Relaxed structures from a DFT study of a Si dangling bond (backed by three O) near the interface of SiO2 on Si0.75Ge0.25(001) strained to Si

They can include metastable forms and reference structures, such as a clean host or a free molecule. Learned potentials proposed many of the starting structures, and made any amorphous part.

A reaction's end (Ge20H7O69Si113, charge +1), relaxed in r2SCAN:
209
Lattice="10.8886 0 0 0 10.8886 0 0.5327 0.1803 30.2467" pbc="T T T"
O 2.83 8.202 0.135
O 8.339 2.717 0.239
Si 4.422 4.122 0.64
Si 1.673 7.107 0.601
Si 3.942 9.325 0.643
Si 1.308 1.296 0.711
Si 7.271 1.577 0.78
Si 9.45 3.79 0.839
Si 7.468 7.388 0.763
Si 9.163 9.106 0.755
Si 2.825 5.417 1.843
Si 5.594 8.212 1.943
Si 2.837 0.047 1.978
Si 8.332 5.531 1.971
Si 0.113 8.205 1.972
Si 5.697 2.777 2.059
Si 8.309 10.855 2.099
Si 0.056 2.613 2.172
Si 4.228 1.41 3.33
Si 1.512 4.073 3.316
Si 4.216 6.78 3.258
Si 1.482 9.559 3.349
Si 7.012 4.16 3.403
Si 9.712 6.81 3.38
Si 6.865 9.558 3.411
Si 9.628 1.285 3.522
Si 2.885 2.765 4.711
Ge 5.543 5.453 4.747
Si 2.881 8.175 4.655
Si 8.307 8.191 4.712
Ge 5.521 0.028 4.792
Si 8.322 2.761 4.782
Ge 0.152 5.413 4.761
Ge 0.135 10.826 4.845
Ge 1.546 6.838 6.131
Ge 6.954 6.845 6.147
Si 4.164 9.504 6.14
Ge 1.53 1.401 6.152
Ge 6.941 1.416 6.179
Si 4.199 4.083 6.157
Si 9.672 4.063 6.18
Si 9.618 9.482 6.192
Si 2.877 5.45 7.542
Si 8.311 5.433 7.521
Si 5.551 8.197 7.528
Si 11.011 8.156 7.531
Si 2.852 10.876 7.532
Si 8.3 10.889 7.548
Si 0.134 2.728 7.559
Si 5.555 2.761 7.55
Si 4.191 1.384 8.871
Si 9.645 1.373 8.918
Si 1.52 4.072 8.894
Si 6.955 4.087 8.9
Si 4.211 6.834 8.911
Si 9.658 6.794 8.882
Si 1.484 9.517 8.888
Si 6.922 9.539 8.895
Si 8.299 8.164 10.22
Si 2.886 2.74 10.271
Si 8.304 2.748 10.292
Ge 5.577 5.44 10.292
Ge 11.007 5.404 10.271
Si 2.854 8.202 10.275
Ge 5.528 10.912 10.27
Ge 11 10.861 10.297
Si 9.598 9.474 11.646
Ge 1.536 1.373 11.681
Ge 6.894 1.417 11.702
Si 4.221 4.069 11.694
Si 9.659 4.065 11.705
Ge 1.515 6.793 11.673
Ge 6.98 6.833 11.697
Si 4.168 9.569 11.683
Si 11.039 2.718 13.05
Si 10.937 8.103 13.007
Si 5.557 8.237 12.997
Si 8.224 10.824 12.986
Si 2.911 5.432 13.068
Si 8.336 5.432 13.096
Si 2.859 10.905 13.135
Si 5.537 2.781 13.161
Si 9.604 1.288 14.251
Si 1.418 9.43 14.314
Si 1.554 4.057 14.409
Si 4.264 6.889 14.37
Si 6.878 9.529 14.429
Si 6.977 4.133 14.501
Si 9.647 6.8 14.499
Si 4.184 1.419 14.562
Si 10.895 10.75 15.584
Si 8.371 2.65 15.704
Si 2.802 8.16 15.703
Ge 11.089 5.412 15.818
Ge 5.763 5.735 15.834
Si 8.271 8.222 15.803
Si 3.023 2.972 15.945
Ge 5.578 10.917 15.908
O 1.075 0.889 16.289
Si 10.074 3.618 16.982
Si 4.202 4.603 17.08
Si 1.812 6.574 17.124
Si 3.952 9.614 17.098
Si 9.417 9.758 17.099
Si 7.297 1.16 17.154
Si 0.808 2.006 17.431
O 2.316 2.622 17.449
Ge 6.928 7.178 17.488
O 3.027 5.609 17.657
O 8.367 10.905 17.661
H 3.027 10.536 17.815
H 9.649 3.979 18.347
O 5.011 3.981 18.352
O 1.103 7.213 18.448
O 9.99 8.971 18.428
O 6.796 2.003 18.463
Si 5.333 8.559 18.61
O 11.199 1.198 18.75
Si 6.312 3.406 19.105
O 7.542 4.472 19.161
O 9.583 6.418 19.198
Si 10.626 7.671 19.166
Si 7.998 6.031 19.355
O 5.935 9.845 19.473
O 4.746 7.538 19.776
Si 10.899 1.242 20.327
O 5.827 3.118 20.61
O 9.306 1.185 20.688
O 11.032 8.134 20.671
O 0.639 2.615 20.875
O 7.712 6.353 20.945
O 4.617 0.793 21.012
Si 5.62 10.418 20.952
O 0.674 10.791 20.975
O 3.232 2.982 21.25
Si 4.691 2.351 21.45
Si 4.546 7.685 21.375
O 1.563 4.985 21.593
Si 10.903 9.449 21.597
O 7.006 10.923 21.599
O 3.015 7.303 21.743
Si 8.573 0.265 21.809
Si 1.745 3.363 21.767
O 4.92 9.213 21.804
O 9.318 9.717 21.846
O 5.497 6.69 22.226
Si 6.999 6.118 22.374
Si 2.278 6.094 22.52
O 6.981 4.56 22.845
O 5.191 2.527 22.992
O 0.733 9.187 23.021
O 8.749 0.98 23.25
O 1.462 2.863 23.279
O 3.421 5.274 23.332
O 1.254 6.69 23.624
O 7.717 6.96 23.574
Si 6.194 3.508 23.798
H 1.913 3.277 24.019
Si 0.623 8.069 24.168
O 9.982 7.824 24.577
Si 8.126 1.256 24.694
O 7.199 2.575 24.663
Si 3.901 5.11 24.845
O 5.329 4.379 24.863
Si 8.562 7.188 24.921
O 7.228 10.82 25.149
O 2.738 4.232 25.545
O 4.049 6.585 25.533
O 1.399 8.582 25.485
H 4.711 9.612 25.644
O 9.344 1.459 25.728
O 8.723 5.796 25.732
O 7.817 8.285 25.908
O 5.358 8.94 25.931
H 2.904 10.513 26.058
Si 6.992 9.618 26.18
O 0.779 2.693 26.407
Si 4.473 7.572 26.707
Si 2.111 9.413 26.656
Si 10.17 2.246 26.871
Si 2.054 3.576 26.857
O 9.364 3.614 27.208
Si 9.004 5.194 27.215
O 3.237 8.39 27.304
O 3.164 2.626 27.541
O 5.327 4.181 27.63
O 5.473 6.865 27.725
O 1.08 9.996 27.729
O 6.92 10.174 27.673
O 1.672 4.789 27.84
O 5.408 1.459 27.943
O 10.233 6.041 27.871
O 10.33 1.19 28.091
O 7.646 5.39 28.064
Si 4.606 2.841 28.235
Si 6.07 5.447 28.339
Si 6.158 0.263 28.755
Si 0.603 5.551 28.788
Si 11.027 10.791 28.803
O 9.941 9.754 29.409
O 1.399 6.766 29.492
O 5.094 10.215 29.524
H 7.721 7.347 29.569
O 7.242 0.952 29.705
O 4.464 3.135 29.814
O 10.902 4.486 29.833
O 5.768 5.395 29.924
H 2.379 2.436 29.988
O 1.014 0.37 30.059

A reaction's end (Ge20H7O69Si113, charge +1), relaxed in r2SCAN:
209
Lattice="10.8886 0 0 0 10.8886 0 0.5327 0.1803 30.2467" pbc="T T T"
O 2.808 8.208 0.126
O 8.336 2.707 0.236
Si 4.409 4.105 0.637
Si 1.663 7.101 0.589
Si 3.938 9.32 0.63
Si 1.303 1.308 0.73
Si 7.255 1.57 0.768
Si 9.435 3.786 0.845
Si 7.449 7.374 0.758
Si 9.143 9.09 0.764
Si 2.815 5.409 1.835
Si 5.579 8.203 1.94
Si 2.835 0.042 1.973
Si 8.315 5.524 1.974
Si 0.102 8.192 1.968
Si 5.686 2.767 2.058
Si 8.293 10.849 2.094
Si 0.041 2.614 2.183
Si 4.221 1.403 3.331
Si 1.503 4.073 3.318
Si 4.202 6.773 3.254
Si 1.472 9.553 3.341
Si 6.997 4.152 3.404
Si 9.7 6.802 3.38
Si 6.852 9.55 3.407
Si 9.613 1.276 3.521
Si 2.877 2.761 4.71
Ge 5.53 5.448 4.745
Si 2.871 8.17 4.651
Si 8.297 8.187 4.709
Si 8.31 2.755 4.781
Ge 0.143 5.41 4.763
Ge 0.126 10.819 4.84
Ge 5.513 10.91 4.792
Ge 1.521 1.396 6.148
Ge 1.537 6.836 6.13
Ge 6.944 6.84 6.144
Si 4.155 9.498 6.138
Ge 6.932 1.41 6.179
Si 4.189 4.079 6.157
Si 9.663 4.058 6.179
Si 9.61 9.477 6.19
Si 5.547 2.758 7.549
Si 2.869 5.447 7.541
Si 8.303 5.429 7.519
Si 5.544 8.194 7.527
Si 11.004 8.154 7.53
Si 2.845 10.873 7.529
Si 8.294 10.886 7.546
Si 11.016 2.724 7.556
Si 4.184 1.38 8.87
Si 9.639 1.37 8.916
Si 1.513 4.069 8.892
Si 6.949 4.085 8.899
Si 4.205 6.83 8.909
Si 9.651 6.79 8.879
Si 1.477 9.515 8.886
Si 6.915 9.536 8.893
Si 8.294 8.162 10.217
Si 2.881 2.739 10.269
Si 8.299 2.747 10.29
Ge 5.572 5.439 10.29
Ge 11.002 5.403 10.269
Si 2.849 8.201 10.273
Ge 5.524 10.91 10.268
Ge 10.995 10.86 10.296
Si 9.594 9.473 11.644
Ge 1.532 1.372 11.68
Ge 6.889 1.417 11.701
Si 4.217 4.068 11.692
Si 9.655 4.064 11.703
Ge 1.512 6.793 11.67
Ge 6.976 6.832 11.696
Si 4.163 9.568 11.681
Si 11.037 2.719 13.048
Si 10.935 8.104 13.004
Si 5.555 8.237 12.995
Si 8.222 10.825 12.984
Si 2.909 5.433 13.065
Si 8.333 5.432 13.095
Si 2.857 10.905 13.134
Si 5.534 2.782 13.16
Si 9.603 1.29 14.25
Si 1.416 9.431 14.312
Si 1.553 4.059 14.406
Si 4.264 6.888 14.368
Si 6.876 9.531 14.427
Si 6.974 4.135 14.501
Si 9.646 6.801 14.496
Si 4.182 1.419 14.561
Si 10.895 10.752 15.583
Si 8.369 2.652 15.702
Si 2.802 8.16 15.698
Ge 11.089 5.415 15.815
Ge 5.764 5.739 15.837
Si 8.272 8.225 15.798
Si 3.024 2.976 15.942
Ge 5.576 10.917 15.908
O 1.074 0.888 16.294
Si 10.073 3.621 16.976
Si 4.205 4.604 17.081
Si 1.815 6.575 17.119
Si 3.95 9.613 17.097
Si 9.416 9.761 17.094
Si 7.296 1.162 17.153
Si 0.808 2.012 17.43
O 2.316 2.628 17.445
Ge 6.932 7.187 17.486
O 3.028 5.609 17.655
O 8.367 10.907 17.658
H 3.022 10.535 17.81
H 9.654 3.981 18.343
O 5.013 3.981 18.354
O 1.109 7.219 18.442
O 9.994 8.976 18.423
O 6.799 2.008 18.463
Si 5.34 8.57 18.61
O 11.198 1.219 18.755
Si 6.321 3.414 19.102
O 7.55 4.48 19.142
O 9.591 6.422 19.188
Si 10.631 7.676 19.157
Si 8.005 6.037 19.351
O 5.928 9.869 19.46
O 4.777 7.542 19.78
Si 10.909 1.26 20.334
O 5.853 3.137 20.615
O 9.32 1.205 20.709
O 11.037 8.142 20.662
O 0.66 2.625 20.887
O 7.726 6.351 20.941
Si 5.624 10.44 20.946
O 4.63 0.821 21.016
O 0.686 10.801 20.968
O 3.255 3.012 21.234
Si 4.576 7.701 21.379
Si 4.711 2.378 21.455
O 1.578 4.994 21.621
Si 10.906 9.461 21.578
O 7.017 10.936 21.578
O 3.046 7.301 21.739
Si 8.578 0.279 21.82
Si 1.773 3.37 21.773
O 4.921 9.236 21.79
O 9.328 9.729 21.84
O 5.532 6.724 22.241
Si 7.03 6.14 22.385
Si 2.329 6.093 22.529
O 6.997 4.586 22.868
O 5.196 2.566 22.999
O 0.742 9.192 23.005
O 8.739 0.973 23.269
O 1.517 2.852 23.285
O 3.462 5.271 23.345
O 7.782 6.988 23.557
O 1.325 6.706 23.651
Si 6.208 3.531 23.818
H 1.97 3.281 24.017
Si 0.64 8.069 24.133
O 10.045 7.79 24.62
Si 8.086 1.228 24.71
O 7.206 2.585 24.67
O 5.35 4.402 24.892
Si 3.921 5.132 24.871
Si 8.574 7.227 24.937
O 7.173 10.825 25.144
O 1.441 8.669 25.448
O 2.75 4.231 25.548
O 4.023 6.601 25.559
O 9.322 1.443 25.737
O 8.705 5.821 25.741
O 7.892 8.359 25.886
H 3.238 10.469 25.946
O 5.387 8.893 25.979
Si 6.875 9.588 26.151
H 2.762 10.941 26.312
O 0.782 2.67 26.381
Si 4.598 7.639 26.645
Si 10.161 2.248 26.846
Si 2.046 3.571 26.844
Si 1.99 9.134 26.829
O 9.385 3.627 27.193
Si 8.987 5.201 27.212
O 3.271 8.377 27.338
O 3.139 2.606 27.542
O 5.312 4.152 27.639
O 5.449 6.829 27.742
O 6.941 10.191 27.653
O 1.638 4.773 27.829
O 1.095 10.005 27.762
O 5.372 1.436 27.947
O 10.216 6.05 27.879
O 10.345 1.197 28.08
O 7.634 5.355 28.072
Si 4.587 2.82 28.24
Si 6.052 5.429 28.338
Si 6.162 0.24 28.727
Si 0.585 5.545 28.786
Si 10.989 10.82 28.844
O 9.935 9.745 29.41
O 1.396 6.777 29.458
O 5.097 10.196 29.516
H 7.711 7.333 29.563
O 7.223 0.955 29.696
O 4.434 3.118 29.82
O 10.898 4.498 29.852
O 5.768 5.366 29.93
H 2.352 2.442 29.99
O 1.003 0.376 30.076

A reaction's end (Ge20H7O69Si113, charge +1), relaxed in HSE06:
209
Lattice="10.8886 0 0 0 10.8886 0 0.5327 0.1803 30.2467" pbc="T T T"
O 2.837 8.194 0.16
O 8.337 2.718 0.267
Si 4.428 4.128 0.647
Si 1.681 7.1 0.62
Si 1.312 1.288 0.724
Si 3.946 9.317 0.664
Si 7.27 1.575 0.796
Si 7.478 7.386 0.791
Si 9.173 9.109 0.772
Si 9.448 3.787 0.862
Si 2.837 5.419 1.862
Si 2.831 0.034 1.994
Si 8.334 5.528 1.995
Si 0.117 8.199 1.985
Si 5.6 8.207 1.961
Si 5.693 2.774 2.067
Si 8.311 10.852 2.112
Si 0.061 2.606 2.182
Si 4.224 1.406 3.335
Si 1.519 4.068 3.322
Si 4.221 6.78 3.273
Si 7.009 4.154 3.413
Si 9.715 6.809 3.392
Si 1.482 9.549 3.364
Si 6.869 9.555 3.42
Si 9.629 1.283 3.531
Si 2.888 2.762 4.717
Si 2.885 8.171 4.665
Si 8.31 8.19 4.718
Si 8.323 2.758 4.786
Ge 0.157 5.408 4.765
Ge 5.544 5.449 4.757
Ge 5.52 10.915 4.796
Ge 0.134 10.821 4.852
Ge 1.548 6.833 6.137
Si 4.165 9.502 6.145
Ge 1.531 1.398 6.157
Ge 6.941 1.413 6.182
Si 4.198 4.079 6.163
Si 9.674 4.06 6.183
Ge 6.956 6.843 6.152
Si 9.617 9.478 6.198
Si 2.878 5.445 7.546
Si 8.314 5.429 7.521
Si 5.551 8.196 7.53
Si 11.011 8.153 7.532
Si 2.854 10.872 7.533
Si 8.3 10.886 7.549
Si 0.133 2.726 7.56
Si 5.555 2.759 7.551
Si 4.191 1.382 8.868
Si 9.643 1.371 8.915
Si 1.52 4.069 8.893
Si 6.957 4.084 8.896
Si 4.21 6.833 8.909
Si 9.657 6.792 8.878
Si 1.484 9.513 8.883
Si 6.922 9.536 8.893
Si 8.3 8.161 10.212
Si 2.886 2.738 10.264
Si 8.303 2.745 10.287
Ge 5.578 5.438 10.284
Ge 11.007 5.404 10.266
Si 2.853 8.2 10.27
Ge 5.529 10.91 10.266
Ge 10.999 10.858 10.289
Si 9.598 9.471 11.636
Ge 1.537 1.37 11.672
Ge 6.893 1.416 11.699
Si 4.221 4.067 11.684
Si 9.656 4.064 11.695
Ge 1.515 6.793 11.67
Ge 6.979 6.833 11.689
Si 4.164 9.569 11.674
Si 11.037 2.717 13.033
Si 10.935 8.106 12.999
Si 5.552 8.236 12.983
Si 8.226 10.818 12.976
Si 2.913 5.428 13.057
Si 8.334 5.429 13.084
Si 2.858 10.902 13.127
Si 5.532 2.781 13.152
Si 9.608 1.286 14.234
Si 1.418 9.432 14.307
Si 1.552 4.054 14.389
Si 4.262 6.888 14.356
Si 6.873 9.525 14.412
Si 4.178 1.418 14.549
Si 6.974 4.132 14.484
Si 9.639 6.802 14.482
Si 10.891 10.751 15.572
Si 8.369 2.647 15.673
Si 2.802 8.156 15.689
Ge 11.088 5.412 15.787
Ge 5.762 5.736 15.82
Si 8.256 8.214 15.787
Si 3.011 2.97 15.928
Ge 5.575 10.914 15.888
O 1.059 0.875 16.306
Si 10.066 3.622 16.946
Si 7.296 1.162 17.127
Si 4.194 4.6 17.059
Si 1.807 6.569 17.103
Si 3.953 9.61 17.082
Si 9.403 9.753 17.069
Si 0.797 2.015 17.422
O 2.303 2.626 17.426
Ge 6.922 7.173 17.483
O 3.02 5.604 17.632
O 8.362 10.904 17.629
H 3.026 10.532 17.79
O 5.012 3.982 18.326
H 9.626 3.999 18.301
O 6.798 2.016 18.428
O 1.089 7.205 18.42
O 9.982 8.96 18.388
Si 5.326 8.561 18.605
O 11.186 1.245 18.758
Si 6.307 3.406 19.083
Si 10.62 7.673 19.141
O 7.533 4.472 19.156
O 9.578 6.423 19.194
Si 7.997 6.027 19.355
O 5.921 9.846 19.466
O 4.739 7.546 19.772
Si 10.894 1.264 20.334
O 5.811 3.107 20.582
O 11.034 8.157 20.634
O 9.304 1.202 20.703
O 0.635 2.626 20.899
O 7.721 6.34 20.947
Si 5.616 10.417 20.946
O 4.613 0.789 21.01
O 0.67 10.806 20.96
O 3.227 2.977 21.255
Si 4.686 2.346 21.438
Si 4.552 7.689 21.37
O 1.571 4.985 21.616
Si 10.901 9.46 21.57
O 7.006 10.918 21.58
O 3.026 7.299 21.744
Si 8.569 0.265 21.804
Si 1.749 3.365 21.784
O 4.921 9.215 21.799
O 9.319 9.722 21.82
O 5.513 6.703 22.218
Si 7.007 6.119 22.375
Si 2.285 6.103 22.53
O 6.969 4.565 22.848
O 5.197 2.525 22.973
O 0.726 9.192 22.993
O 8.736 0.954 23.256
O 1.476 2.861 23.293
O 3.422 5.289 23.35
O 1.258 6.712 23.621
O 7.729 6.95 23.579
Si 6.188 3.503 23.79
H 1.913 3.285 24.034
Si 0.622 8.091 24.153
O 7.195 2.571 24.647
O 9.985 7.842 24.569
Si 8.122 1.256 24.694
O 5.314 4.352 24.863
Si 3.902 5.107 24.856
Si 8.572 7.2 24.921
O 7.224 10.831 25.174
O 4.078 6.577 25.54
O 1.399 8.623 25.46
O 2.731 4.248 25.562
O 9.344 1.478 25.716
O 8.748 5.82 25.746
H 4.708 9.613 25.683
O 7.819 8.299 25.899
O 5.358 8.941 25.953
H 2.913 10.527 26.079
Si 6.99 9.623 26.193
O 0.784 2.691 26.416
Si 4.475 7.567 26.716
Si 2.11 9.42 26.652
Si 10.17 2.249 26.867
Si 2.054 3.578 26.868
O 9.373 3.621 27.205
Si 9.013 5.201 27.222
O 3.226 8.38 27.288
O 3.171 2.636 27.546
O 5.343 4.173 27.644
O 5.461 6.858 27.744
O 1.075 9.988 27.729
O 6.911 10.175 27.686
O 1.662 4.775 27.861
O 10.236 6.036 27.897
O 5.399 1.456 27.974
O 10.323 1.177 28.072
O 7.648 5.398 28.058
Si 4.608 2.845 28.249
Si 6.076 5.445 28.348
Si 6.158 0.261 28.776
Si 0.603 5.543 28.812
Si 11.027 10.791 28.8
O 9.953 9.759 29.43
O 1.41 6.747 29.517
H 7.736 7.335 29.6
O 5.106 10.212 29.555
O 7.242 0.954 29.72
O 4.453 3.154 29.822
O 10.899 4.489 29.861
O 5.783 5.389 29.933
O 1.021 0.392 30.04
H 2.417 2.43 30.027

A reaction's end (Ge20H7O69Si113, charge +1), relaxed in HSE06:
209
Lattice="10.8886 0 0 0 10.8886 0 0.5327 0.1803 30.2467" pbc="T T T"
O 2.817 8.199 0.151
O 8.335 2.707 0.264
Si 4.418 4.113 0.645
Si 1.673 7.093 0.61
Si 1.309 1.296 0.744
Si 3.943 9.312 0.651
Si 7.256 1.567 0.784
Si 7.462 7.372 0.786
Si 9.156 9.092 0.781
Si 9.436 3.781 0.867
Si 2.829 5.411 1.855
Si 2.83 0.027 1.991
Si 8.32 5.52 1.997
Si 0.108 8.186 1.982
Si 5.587 8.199 1.957
Si 5.684 2.764 2.065
Si 8.296 10.847 2.106
Si 0.048 2.606 2.193
Si 4.218 1.399 3.336
Si 1.511 4.068 3.324
Si 4.21 6.773 3.27
Si 6.997 4.145 3.413
Si 9.705 6.8 3.392
Si 1.475 9.542 3.357
Si 6.858 9.547 3.416
Si 9.616 1.273 3.531
Si 2.881 2.757 4.715
Si 2.877 8.166 4.662
Si 8.302 8.185 4.715
Si 8.313 2.752 4.786
Ge 0.15 5.405 4.767
Ge 5.533 5.444 4.755
Ge 0.127 10.814 4.848
Ge 5.514 10.908 4.796
Ge 1.541 6.83 6.137
Ge 6.948 6.838 6.149
Si 4.158 9.496 6.143
Ge 1.523 1.393 6.153
Ge 6.934 1.407 6.182
Si 4.19 4.074 6.163
Si 9.666 4.054 6.181
Si 9.61 9.473 6.196
Si 2.872 5.442 7.545
Si 8.308 5.425 7.519
Si 5.545 8.192 7.528
Si 11.005 8.15 7.531
Si 2.848 10.869 7.53
Si 8.295 10.882 7.548
Si 11.016 2.722 7.557
Si 5.549 2.756 7.551
Si 4.186 1.379 8.867
Si 9.638 1.368 8.913
Si 1.514 4.066 8.89
Si 6.952 4.081 8.895
Si 4.205 6.829 8.907
Si 9.652 6.788 8.876
Si 1.479 9.511 8.882
Si 6.917 9.533 8.891
Si 8.295 8.159 10.21
Si 2.882 2.736 10.261
Si 8.299 2.744 10.285
Ge 5.574 5.436 10.283
Ge 11.003 5.402 10.265
Si 2.849 8.199 10.267
Ge 5.525 10.909 10.264
Ge 10.995 10.857 10.287
Si 9.594 9.47 11.634
Ge 1.533 1.369 11.67
Ge 6.89 1.416 11.698
Si 4.217 4.065 11.681
Si 9.652 4.062 11.693
Ge 1.512 6.792 11.667
Ge 6.975 6.832 11.687
Si 4.16 9.567 11.672
Si 11.035 2.718 13.031
Si 10.933 8.107 12.996
Si 5.55 8.236 12.981
Si 8.224 10.818 12.974
Si 2.912 5.429 13.054
Si 8.332 5.429 13.082
Si 2.856 10.902 13.124
Si 5.529 2.782 13.15
Si 9.607 1.288 14.231
Si 1.416 9.433 14.305
Si 1.551 4.055 14.385
Si 4.262 6.887 14.354
Si 6.87 9.527 14.41
Si 4.176 1.418 14.548
Si 6.97 4.135 14.483
Si 9.639 6.803 14.478
Si 10.89 10.753 15.57
Si 8.367 2.648 15.67
Si 2.803 8.157 15.684
Ge 11.088 5.415 15.783
Ge 5.763 5.742 15.822
Si 8.256 8.216 15.781
Si 3.012 2.973 15.925
Ge 5.573 10.915 15.889
O 1.056 0.873 16.312
Si 10.064 3.625 16.939
Si 7.295 1.165 17.126
Si 4.197 4.601 17.058
Si 1.81 6.57 17.097
Si 3.952 9.609 17.082
Si 9.401 9.755 17.063
Si 0.795 2.021 17.42
O 2.302 2.63 17.421
Ge 6.926 7.183 17.482
O 3.021 5.605 17.629
O 8.362 10.907 17.624
H 3.023 10.532 17.788
O 5.014 3.982 18.325
H 9.629 4.002 18.296
O 6.802 2.021 18.427
O 1.094 7.211 18.413
O 9.985 8.964 18.381
Si 5.333 8.572 18.606
O 11.182 1.267 18.764
Si 6.314 3.414 19.081
O 7.541 4.481 19.14
Si 10.624 7.678 19.131
O 9.584 6.427 19.186
Si 8.003 6.033 19.353
O 5.915 9.869 19.455
O 4.771 7.549 19.777
Si 10.901 1.282 20.341
O 5.833 3.126 20.585
O 11.04 8.165 20.625
O 9.317 1.222 20.724
O 0.651 2.637 20.91
O 7.735 6.338 20.945
Si 5.621 10.438 20.94
O 4.626 0.815 21.015
O 0.681 10.817 20.952
O 3.247 3.003 21.24
Si 4.705 2.372 21.443
Si 4.581 7.704 21.375
O 1.585 4.995 21.642
Si 10.905 9.473 21.551
O 7.018 10.93 21.562
O 3.057 7.296 21.739
Si 8.574 0.277 21.817
Si 1.772 3.372 21.789
O 4.922 9.237 21.787
O 9.328 9.733 21.815
O 5.547 6.736 22.233
Si 7.038 6.141 22.387
Si 2.335 6.101 22.538
O 6.985 4.591 22.872
O 5.201 2.564 22.979
O 0.736 9.198 22.977
O 8.728 0.944 23.275
O 1.523 2.853 23.299
O 3.461 5.284 23.361
O 1.331 6.728 23.648
O 7.792 6.979 23.564
Si 6.201 3.525 23.81
H 1.959 3.293 24.031
Si 0.64 8.09 24.117
O 10.049 7.809 24.609
Si 8.083 1.227 24.712
O 7.202 2.579 24.653
O 5.333 4.374 24.891
Si 3.919 5.127 24.883
Si 8.586 7.238 24.938
O 7.172 10.834 25.17
O 1.438 8.708 25.424
O 2.74 4.243 25.561
O 4.043 6.591 25.57
O 9.322 1.463 25.727
O 8.735 5.843 25.754
O 7.902 8.372 25.881
H 3.171 10.489 25.891
O 5.399 8.882 25.993
Si 6.877 9.59 26.165
O 0.784 2.67 26.398
H 2.781 10.949 26.366
Si 4.598 7.637 26.653
Si 10.159 2.252 26.846
Si 1.988 9.153 26.81
Si 2.045 3.573 26.856
O 9.388 3.633 27.194
Si 8.997 5.209 27.22
O 3.26 8.381 27.313
O 3.148 2.616 27.546
O 5.329 4.148 27.652
O 6.93 10.191 27.668
O 1.633 4.763 27.849
O 5.433 6.825 27.76
O 1.092 10.002 27.757
O 10.222 6.044 27.905
O 5.365 1.437 27.98
O 10.334 1.184 28.066
O 7.635 5.371 28.062
Si 4.591 2.827 28.254
Si 6.057 5.431 28.346
Si 6.161 0.24 28.749
Si 0.588 5.535 28.811
Si 10.99 10.82 28.84
O 9.95 9.747 29.43
O 1.406 6.756 29.488
O 5.106 10.197 29.546
H 7.729 7.322 29.593
O 7.225 0.954 29.712
O 4.424 3.142 29.827
O 10.897 4.494 29.876
O 5.784 5.363 29.938
H 2.394 2.434 30.031
O 1.011 0.396 30.057
